Relaxed point defects in Ba2AlNbO6 (Fm-3m)

Each is one defect in a periodic cell, named by the atoms that it adds and removes. Nearby atoms may have rearranged, and its site needn't be the most stable one. Unless it was free, the lattice is the bulk crystal's, which may come from another functional.

One interstitial Co atom (Al6Ba12CoNb6O36, charge +3, atomic moments summing to 1.9 μB), loosely relaxed in r2SCAN:
61
Lattice="7.9758 -3.9879 3.9879 7.9758 3.9879 -3.9879 3.9879 7.9758 3.9879" pbc="T T T"
O 7.993 3.943 -2.02
Ba 9.926 5.94 -2.015
Ba 9.993 1.941 -1.471
O 8.001 6.021 -0.059
Al 15.905 0.027 -0.015
Nb 4.075 0.085 0.004
O 3.952 2.002 0.005
O 5.928 3.935 -0.049
Nb 7.965 3.974 -0.002
O 10.002 4.012 0.044
Al 11.993 3.965 0.033
O 13.916 3.986 0.004
O 11.98 5.945 -0.01
Nb 11.857 7.863 -0.01
O 9.938 7.986 -0.01
O 12.129 10.015 -0.019
Al 7.976 -0.048 0.05
O 7.93 1.927 0.055
O 12.011 1.993 0.07
Ba 5.941 6.004 1.464
Ba 13.947 1.992 1.947
O 11.938 4.025 1.947
Ba 5.956 -2.019 2.03
O 11.969 -0.065 2.036
O 3.967 -0.023 2.013
O 7.942 -0.027 1.971
Ba 6.006 2.008 2.012
Ba 9.96 1.968 2.037
O 3.989 3.982 1.969
O 7.939 4.003 2.016
O 15.964 3.986 2.012
Ba 9.907 5.957 1.987
Ba 13.969 5.986 2.006
O 7.957 7.951 1.987
O 11.962 7.973 1.995
O 15.942 7.96 1.991
Ba 10.012 9.966 1.996
O 11.897 1.967 3.914
Nb 11.906 4.042 3.94
O 13.97 4.039 3.911
Al 15.932 4.008 3.933
O 7.985 -2.064 3.987
Nb 7.965 -0.015 3.986
O 9.989 -0.026 3.98
Al 11.912 -0.006 3.951
O 7.946 2.035 3.985
Al 8.003 3.932 3.999
O 9.889 4.03 3.976
O 6.036 4.145 3.989
O 7.792 5.908 4.002
O 15.981 5.908 3.998
Co 5.972 5.967 3.986
O 11.914 6.028 3.973
O 5.908 7.789 3.982
O 9.982 7.938 3.993
Nb 15.989 7.893 4.031
O 18.007 7.905 3.996
O 13.925 7.897 4.061
Ba 9.975 1.99 5.941
O 11.954 3.973 5.98
Ba 13.925 5.95 5.967

One interstitial Co atom (Al6Ba12CoNb6O36, charge +1), loosely relaxed in r2SCAN:
61
Lattice="7.9758 -3.9879 3.9879 7.9758 3.9879 -3.9879 3.9879 7.9758 3.9879" pbc="T T T"
Ba 6.004 1.972 -1.972
O 7.989 3.973 -2.008
Ba 9.974 5.973 -1.997
Ba 9.986 1.963 -1.568
Nb 3.979 -0.005 0.006
Al 7.953 -0.031 0.034
Al 15.931 0.021 0.004
O 3.963 1.997 0.003
O 5.94 3.953 -0.04
Nb 7.975 3.984 -0.002
O 10.012 4.022 0.044
Al 11.991 4.007 0.024
O 13.925 3.999 0.011
O 8.009 6.031 -0.048
O 11.992 5.982 -0.002
O 9.971 7.998 -0.006
Nb 11.965 7.974 -0.004
O 12.049 10.046 -0.013
O 9.953 -0.063 0.068
O 7.945 1.941 0.054
O 12.014 2.002 0.067
Ba 5.951 6.002 1.568
O 3.999 3.999 1.948
O 11.949 4.03 1.943
Ba 5.958 -1.998 2.016
O 3.972 -0.017 2.044
O 7.953 -0.016 1.971
O 11.976 -0.047 2.046
Ba 5.974 2 1.993
Ba 9.968 1.977 2.018
Ba 13.958 1.999 1.97
O 7.964 4.002 2.009
O 15.971 3.999 2.021
Ba 9.95 6.003 1.983
Ba 13.969 6.005 2
O 7.961 7.952 1.959
O 11.977 7.992 2.031
O 15.967 7.958 2.001
O 11.909 1.981 3.921
Nb 11.92 4.041 3.948
O 13.974 4.043 3.921
O 7.974 -2.039 3.994
Nb 7.974 -0.001 3.99
O 9.997 -0.013 3.979
Al 11.933 -0.029 3.965
O 7.969 2.041 3.982
Al 7.994 3.965 3.986
O 9.904 4.013 3.971
Al 15.967 4.013 3.956
O 6.063 4.071 3.992
O 7.926 5.902 4.003
O 15.987 5.92 4.001
Co 6.007 6.008 3.988
O 11.927 6.037 3.979
O 5.896 7.929 3.984
Nb 15.995 7.917 4.03
O 18.011 7.94 4.005
O 9.972 7.956 4.001
Ba 9.992 1.992 5.962
O 11.946 4.002 5.977
Ba 13.947 5.957 5.978

One interstitial Co atom (Al6Ba12CoNb6O36, charge +2, atomic moments summing to 1 μB), loosely relaxed in r2SCAN:
61
Lattice="7.9758 -3.9879 3.9879 7.9758 3.9879 -3.9879 3.9879 7.9758 3.9879" pbc="T T T"
O 7.986 3.948 -2.013
Ba 9.944 5.945 -2.01
Ba 9.991 1.946 -1.502
O 7.997 6.019 -0.059
Nb 4.043 0.025 0.003
O 3.949 1.983 0.002
O 5.929 3.935 -0.046
Nb 7.966 3.974 -0.002
O 10.003 4.012 0.041
Al 11.988 3.986 0.027
O 13.917 3.988 0.006
O 11.983 5.964 -0.006
Nb 11.888 7.922 -0.008
O 9.944 7.981 -0.011
O 12.036 10.013 -0.022
O 7.934 1.929 0.055
O 12.007 1.994 0.07
Ba 5.942 6.001 1.498
O 11.94 4.024 1.942
Ba 5.953 -2.015 2.026
O 11.967 -0.065 2.041
O 3.968 -0.019 2.03
O 7.943 -0.028 1.971
Ba 5.988 2.002 2.006
Ba 9.959 1.968 2.029
Ba 13.948 1.991 1.954
O 3.988 3.979 1.954
O 7.946 3.999 2.009
O 15.963 3.987 2.013
Ba 9.919 5.969 1.979
Ba 13.965 5.993 1.998
O 7.958 7.95 1.969
O 11.962 7.973 2.015
O 15.949 7.955 2
Ba 10 9.954 2.004
O 11.901 1.966 3.913
Nb 11.909 4.036 3.94
O 13.97 4.035 3.914
Al 15.941 4.005 3.94
O 7.979 -2.062 3.991
Nb 7.965 -0.015 3.986
O 9.99 -0.029 3.977
Al 11.919 -0.026 3.956
O 7.952 2.033 3.98
Al 7.997 3.957 3.991
O 9.895 4.013 3.971
O 6.047 4.11 3.99
O 7.884 5.91 4.005
O 15.98 5.908 3.997
Co 5.972 5.967 3.986
O 11.915 6.027 3.974
O 5.897 7.825 3.982
O 9.976 7.942 3.995
Al 11.954 7.931 4.03
Nb 15.986 7.899 4.031
O 18 7.922 4
Al 19.899 7.979 3.98
O 13.924 7.9 4.058
Ba 9.978 1.987 5.945
O 11.946 3.98 5.971
Ba 13.93 5.942 5.973

One interstitial Co atom (Al6Ba12CoNb6O36, charge +4, atomic moments summing to 2.8 μB), relaxed in r2SCAN:
61
Lattice="7.9758 -3.9879 3.9879 7.9758 3.9879 -3.9879 3.9879 7.9758 3.9879" pbc="T T T"
O 7.992 3.945 -2.038
Ba 9.919 5.938 -2.019
Ba 9.991 1.94 -1.469
O 5.933 3.938 -0.053
O 8.002 6.014 -0.06
Nb 4.097 0.109 0.006
Al 15.883 0.05 -0.023
O 3.954 2.011 0.008
Nb 7.965 3.973 -0.002
O 9.999 4.009 0.048
Al 11.995 3.956 0.031
O 13.917 3.985 0
O 11.978 5.937 -0.013
Nb 11.835 7.839 -0.01
O 9.93 7.982 -0.013
O 12.158 10.009 -0.016
Al 7.982 -0.049 0.053
O 7.931 1.933 0.056
O 12.011 1.99 0.068
Ba 5.941 6.008 1.461
Ba 13.944 1.993 1.944
O 11.94 4.022 1.947
Ba 5.959 -2.021 2.031
O 11.967 -0.062 2.037
O 3.965 -0.025 2.009
O 7.946 -0.025 1.972
Ba 6.013 2.009 2.015
Ba 9.963 1.965 2.041
O 3.991 3.985 1.975
O 7.94 4.002 2.033
O 15.961 3.983 2.011
Ba 9.907 5.953 1.994
Ba 13.969 5.985 2.007
O 7.956 7.951 1.995
O 11.963 7.973 1.989
O 15.937 7.965 1.978
Ba 10.013 9.97 1.989
O 11.896 1.97 3.915
Nb 11.91 4.044 3.937
O 13.969 4.039 3.909
Al 15.925 4.008 3.93
O 7.989 -2.062 3.985
Nb 7.965 -0.014 3.986
O 9.99 -0.027 3.984
Al 11.913 0.004 3.953
O 7.942 2.033 3.986
Al 8.024 3.909 4.007
O 9.891 4.034 3.979
O 6.029 4.174 3.987
O 7.762 5.915 4
O 15.979 5.908 3.996
Co 5.972 5.968 3.987
O 11.916 6.027 3.975
O 5.914 7.761 3.985
O 9.989 7.94 3.996
Nb 15.985 7.89 4.035
O 18.004 7.902 3.993
O 13.926 7.896 4.062
Ba 9.972 1.993 5.94
O 11.959 3.969 5.994
Ba 13.926 5.95 5.964
